Relaxed crystal structures

LaMg3Al8 (P3m1), relaxed in r2SCAN:
{"group": "P3m1", "cell": {"a": 5.537, "c": 8.775}, "sites": [["La", "1a", 0, 0, 0], ["Mg", "1a", 0, 0, 0.38], ["Mg", "1b", "1/3", "2/3", 0.4998], ["Mg", "1b", "1/3", "2/3", 0.857], ["Al", "1c", "2/3", "1/3", 0.4433], ["Al", "1c", "2/3", "1/3", 0.9361], ["Al", "3d", 0.4961, 0.5039, 0.1939], ["Al", "3d", 0.8377, 0.1623, 0.681]]}

CaMg3Al8 (P3m1), relaxed in r2SCAN:
{"group": "P3m1", "cell": {"a": 5.464, "c": 8.811}, "sites": [["Ca", "1a", 0, 0, 0], ["Mg", "1a", 0, 0, 0.3769], ["Mg", "1b", "1/3", "2/3", 0.5007], ["Mg", "1b", "1/3", "2/3", 0.8634], ["Al", "1c", "2/3", "1/3", 0.4402], ["Al", "1c", "2/3", "1/3", 0.9364], ["Al", "3d", 0.4965, 0.5035, 0.1919], ["Al", "3d", 0.8371, 0.1629, 0.6827]]}

Li3MgAl8 (P3m1), relaxed in r2SCAN:
{"group": "P3m1", "cell": {"a": 5.459, "c": 8.465}, "sites": [["Li", "1a", 0, 0, 0], ["Li", "1a", 0, 0, 0.3585], ["Li", "1b", "1/3", "2/3", 0.4948], ["Mg", "1b", "1/3", "2/3", 0.8629], ["Al", "1c", "2/3", "1/3", 0.4318], ["Al", "1c", "2/3", "1/3", 0.9311], ["Al", "3d", 0.4944, 0.5056, 0.1805], ["Al", "3d", 0.8388, 0.1612, 0.6807]]}

Ta3Cr8Al (P3m1), relaxed in revTPSS:
{"group": "P3m1", "cell": {"a": 4.819, "c": 7.91}, "sites": [["Ta", "1a", 0, 0, 0], ["Ta", "1a", 0, 0, 0.3805], ["Ta", "1b", "1/3", "2/3", 0.5047], ["Cr", "1c", "2/3", "1/3", 0.4422], ["Cr", "1c", "2/3", "1/3", 0.9425], ["Cr", "3d", 0.4963, 0.5037, 0.19], ["Cr", "3d", 0.8356, 0.1644, 0.693], ["Al", "1b", "1/3", "2/3", 0.8777]]}
